Relaxed structures: CoAl2F9

One point defect at a time was put into CoAl2F9: F vacancy (next to 1 Al and 1 Co); Al vacancy. The perfect cell has 36 atoms. Its lattice was held, and the atoms relaxed.

CoAl2F9 (P-3m1), spin-polarized, relaxed in r2SCAN:
{"group": "P-3m1", "cell": {"a": 5.18, "c": 6.371}, "sites": [["Al", "2d", "1/3", "2/3", 0.6591], ["Co", "1a", 0, 0, 0], ["F", "3f", 0, 0.5, 0.5], ["F", "6i", 0.1713, 0.3427, 0.825]]}

CoAl2F9 (P-3m1), spin-polarized, relaxed in PBEsol:
{"group": "P-3m1", "cell": {"a": 5.194, "c": 6.395}, "sites": [["Al", "2d", "1/3", "2/3", 0.6593], ["Co", "1a", 0, 0, 0], ["F", "3f", 0, 0.5, 0.5], ["F", "6i", 0.1711, 0.3422, 0.8251]]}

A neutral F vacancy (next to 1 Al and 1 Co) in CoAl2F9 (P-3m1), 36-atom cell, spin-polarized, relaxed in r2SCAN:
35
Lattice="-2.5902 -4.4863 6.3713 5.1803 0 6.3713 -2.5902 4.4863 6.3713" pbc="T T T"
F -1.214 0.715 5.074
F 0.095 -1.625 5.309
F 1.418 0.718 5.29
Co -0.013 -0.007 6.357
Co -2.556 4.475 6.395
F -1.533 -0.707 7.433
F -2.704 -2.835 7.488
F 1.231 -0.807 7.55
F 3.83 -0.743 7.512
F 0.001 1.559 7.482
F -1.177 3.827 7.491
Al 2.559 -1.463 8.545
Al 0.02 2.999 8.559
Al -2.483 -1.55 8.654
F -2.841 0.058 9.328
F 0.008 -4.453 9.548
F 2.508 0.064 9.519
F -1.371 2.279 9.473
F 1.302 -2.234 9.601
F 3.842 -2.128 9.617
F -1.252 -2.178 9.68
F 1.209 2.242 9.689
Al -2.64 1.511 10.51
Al 2.587 1.489 10.597
Al 0.073 -3.012 10.659
F -1.35 0.555 11.289
F 1.353 -3.823 11.583
F -3.832 0.748 11.584
F 2.699 2.869 11.69
F 0.138 -1.619 11.771
F 1.434 0.692 11.756
Co -0.121 0.094 12.662
F -1.192 -0.814 13.948
F 0.02 1.53 13.907
F 1.213 -2.144 15.831

A neutral F vacancy (next to 1 Al and 1 Co) in CoAl2F9 (P-3m1), 36-atom cell, spin-polarized, relaxed in PBEsol:
35
Lattice="-2.597 -4.4981 6.3949 5.194 0 6.3949 -2.597 4.4981 6.3949" pbc="T T T"
F -1.234 0.737 5.108
F 0.076 -1.612 5.325
F 1.401 0.742 5.311
Co -0.017 -0.004 6.381
Co -2.563 4.485 6.422
F -2.701 -2.845 7.518
F 3.847 -0.756 7.527
F -1.549 -0.697 7.455
F 0.001 1.559 7.507
F -1.158 3.833 7.508
F 1.238 -0.824 7.567
Al 2.565 -1.474 8.567
Al 0.019 3.004 8.584
Al -2.479 -1.556 8.687
F -2.823 0.05 9.396
F 2.529 0.058 9.55
F -1.367 2.278 9.519
F 0.008 -4.473 9.585
F 1.314 -2.249 9.636
F 3.856 -2.15 9.634
F -1.238 -2.181 9.711
F 1.22 2.241 9.705
Al -2.648 1.52 10.56
Al 2.594 1.498 10.629
Al 0.075 -3.026 10.698
F -1.362 0.581 11.383
F 1.33 -3.835 11.641
F -3.854 0.766 11.645
F 2.678 2.884 11.727
F 0.143 -1.612 11.813
F 1.416 0.694 11.784
Co -0.113 0.079 12.708
F 0.022 1.521 13.941
F -1.179 -0.82 13.994
F 1.222 -2.145 15.887

A neutral Al vacancy in CoAl2F9 (P-3m1), 36-atom cell, spin-polarized, relaxed in r2SCAN:
{"group": "R3", "cell": {"a": 8.973, "c": 19.114}, "sites": [["Al", "3a", 0, 0, 0.1155], ["Al", "3a", 0, 0, 0.7803], ["Al", "9b", 0.0008, 0.3375, 0.2185], ["Co", "9b", 0.006, 0.6676, 0.0014], ["F", "9b", 0.0027, 0.8395, 0.7233], ["F", "9b", 0.0031, 0.176, 0.5007], ["F", "9b", 0.0038, 0.1657, 0.8332], ["F", "9b", 0.0051, 0.4985, 0.6083], ["F", "9b", 0.1629, 0.1605, 0.0583], ["F", "9b", 0.1633, 0.3339, 0.2763], ["F", "9b", 0.1654, 0.6714, 0.0531], ["F", "9b", 0.167, 0.3384, 0.611], ["F", "9b", 0.1671, 0.0049, 0.1684]]}

A neutral Al vacancy in CoAl2F9 (P-3m1), 36-atom cell, spin-polarized, relaxed in PBEsol:
{"group": "R3", "cell": {"a": 8.996, "c": 19.185}, "sites": [["Al", "3a", 0, 0, 0.1139], ["Al", "3a", 0, 0, 0.4486], ["Al", "9b", 0.0004, 0.3363, 0.5516], ["Co", "9b", 0.0046, 0.6672, 0.3345], ["F", "9b", 0.0006, 0.8283, 0.7194], ["F", "9b", 0.0035, 0.4951, 0.9427], ["F", "9b", 0.004, 0.8405, 0.057], ["F", "9b", 0.0051, 0.179, 0.8337], ["F", "9b", 0.0057, 0.1658, 0.1673], ["F", "9b", 0.1619, 0.1617, 0.3915], ["F", "9b", 0.1661, 0.3367, 0.6086], ["F", "9b", 0.1677, 0.0072, 0.5017], ["F", "9b", 0.1686, 0.3379, 0.9445]]}
